Relaxed structures from a DFT study of NH2 adsorbed on Al-terminated θ-CuAl2(001)

They can include metastable forms and reference structures, such as a clean host or a free molecule. Learned potentials proposed many of the starting structures, and made any amorphous part.

A slab (Al64Cu24H2N), relaxed in rev-vdW-DF2 with the first 48 atoms held:
91
Lattice="12.0884 0 0 0 12.0884 0 0 0 22.5" pbc="T T F"
Al 3.979 0.957 6
Al 10.023 0.957 6
Al 0.957 2.065 6
Al 7.001 2.065 6
Al 5.088 3.979 6
Al 11.132 3.979 6
Al 2.065 5.088 6
Al 8.11 5.088 6
Al 3.979 7.001 6
Al 10.023 7.001 6
Al 0.957 8.11 6
Al 7.001 8.11 6
Al 5.088 10.023 6
Al 11.132 10.023 6
Al 2.065 11.132 6
Al 8.11 11.132 6
Cu 0 0 7.218
Cu 6.044 0 7.218
Cu 3.022 3.022 7.218
Cu 9.066 3.022 7.218
Cu 0 6.044 7.218
Cu 6.044 6.044 7.218
Cu 3.022 9.066 7.218
Cu 9.066 9.066 7.218
Al 2.065 0.957 8.435
Al 8.11 0.957 8.435
Al 5.088 2.065 8.435
Al 11.132 2.065 8.435
Al 0.957 3.979 8.435
Al 7.001 3.979 8.435
Al 3.979 5.088 8.435
Al 10.023 5.088 8.435
Al 2.065 7.001 8.435
Al 8.11 7.001 8.435
Al 5.088 8.11 8.435
Al 11.132 8.11 8.435
Al 0.957 10.023 8.435
Al 7.001 10.023 8.435
Al 3.979 11.132 8.435
Al 10.023 11.132 8.435
Cu 0 0 9.653
Cu 6.044 0 9.653
Cu 3.022 3.022 9.653
Cu 9.066 3.022 9.653
Cu 0 6.044 9.653
Cu 6.044 6.044 9.653
Cu 3.022 9.066 9.653
Cu 9.066 9.066 9.653
Al 3.957 0.934 10.759
Al 10.029 0.934 10.809
Al 0.952 2.084 10.821
Al 11.136 3.961 10.821
Al 2.059 5.11 10.809
Al 8.132 5.109 10.759
Al 3.956 7.007 10.809
Al 10.011 6.989 10.823
Al 0.944 8.122 10.803
Al 6.983 8.114 10.821
Al 5.106 10.018 10.821
Al 11.144 10.01 10.803
Al 2.077 11.143 10.823
Al 8.132 11.125 10.809
Al 6.986 2.08 10.859
Al 5.102 3.964 10.859
Cu 0.031 0.002 12.12
Cu 6.082 0.008 12.135
Cu 9.058 2.984 12.135
Cu 3.03 3.06 12.135
Cu 6.006 6.036 12.135
Cu 12.057 6.042 12.12
Cu 9.064 9.035 12.12
Cu 3.024 9.097 12.12
Al 8.29 0.777 13.027
Al 3.799 5.268 13.026
Al 2.115 0.954 13.104
Al 5.004 1.982 13.076
Al 11.177 2.082 13.105
Al 0.911 3.963 13.106
Al 7.085 4.063 13.077
Al 9.973 5.09 13.104
Al 8.113 6.951 13.104
Al 11.159 8.137 13.098
Al 5.104 8.155 13.105
Al 0.929 9.995 13.098
Al 6.984 9.977 13.105
Al 3.976 11.181 13.104
Al 1.961 7.105 13.174
Al 10.127 11.027 13.174
N 6.044 3.023 14.4
H 6.63 2.437 15.009
H 5.457 3.61 15.007

A slab (Al64Cu24H2N), relaxed in rev-vdW-DF2 with the first 48 atoms held:
91
Lattice="12.0884 0 0 0 12.0884 0 0 0 22.5" pbc="T T F"
Al 3.979 0.957 6
Al 10.023 0.957 6
Al 0.957 2.065 6
Al 7.001 2.065 6
Al 5.088 3.979 6
Al 11.132 3.979 6
Al 2.065 5.088 6
Al 8.11 5.088 6
Al 3.979 7.001 6
Al 10.023 7.001 6
Al 0.957 8.11 6
Al 7.001 8.11 6
Al 5.088 10.023 6
Al 11.132 10.023 6
Al 2.065 11.132 6
Al 8.11 11.132 6
Cu 0 0 7.218
Cu 6.044 0 7.218
Cu 3.022 3.022 7.218
Cu 9.066 3.022 7.218
Cu 0 6.044 7.218
Cu 6.044 6.044 7.218
Cu 3.022 9.066 7.218
Cu 9.066 9.066 7.218
Al 2.065 0.957 8.435
Al 8.11 0.957 8.435
Al 5.088 2.065 8.435
Al 11.132 2.065 8.435
Al 0.957 3.979 8.435
Al 7.001 3.979 8.435
Al 3.979 5.088 8.435
Al 10.023 5.088 8.435
Al 2.065 7.001 8.435
Al 8.11 7.001 8.435
Al 5.088 8.11 8.435
Al 11.132 8.11 8.435
Al 0.957 10.023 8.435
Al 7.001 10.023 8.435
Al 3.979 11.132 8.435
Al 10.023 11.132 8.435
Cu 0 0 9.653
Cu 6.044 0 9.653
Cu 3.022 3.022 9.653
Cu 9.066 3.022 9.653
Cu 0 6.044 9.653
Cu 6.044 6.044 9.653
Cu 3.022 9.066 9.653
Cu 9.066 9.066 9.653
Al 3.954 0.945 10.819
Al 0.959 2.088 10.8
Al 6.996 2.066 10.816
Al 5.101 3.962 10.797
Al 11.157 3.97 10.783
Al 8.137 5.081 10.808
Al 3.966 6.976 10.779
Al 10 6.991 10.788
Al 0.949 8.111 10.845
Al 6.978 8.121 10.815
Al 5.068 9.996 10.831
Al 11.141 10.023 10.818
Al 2.059 11.132 10.833
Al 8.112 11.144 10.828
Al 10.025 0.955 10.852
Al 2.046 5.102 10.913
Cu 9.1 3.004 12.13
Cu 6.121 6.039 12.093
Cu 12.06 6.079 12.052
Cu 9.029 9.08 12.123
Cu 6.019 12.065 12.133
Cu 12.084 0.053 12.151
Cu 2.989 3.074 12.175
Cu 2.969 9.014 12.17
Al 4.069 5.168 13.035
Al 8.12 0.918 13.114
Al 2.099 0.958 13.119
Al 5.104 2.092 13.098
Al 11.351 2.298 13.064
Al 6.989 3.918 13.086
Al 10.06 5.075 13.116
Al 8.204 6.942 13.083
Al 11.111 8.147 13.084
Al 6.855 9.896 13.074
Al 0.882 10.006 13.117
Al 3.912 11.142 13.109
Al 9.987 11.164 13.115
Al 5.001 7.991 13.179
Al 2.031 6.919 13.28
Al 1.039 4.252 13.428
N 1.412 5.718 14.777
H 0.529 5.999 15.227
H 2.098 5.538 15.52
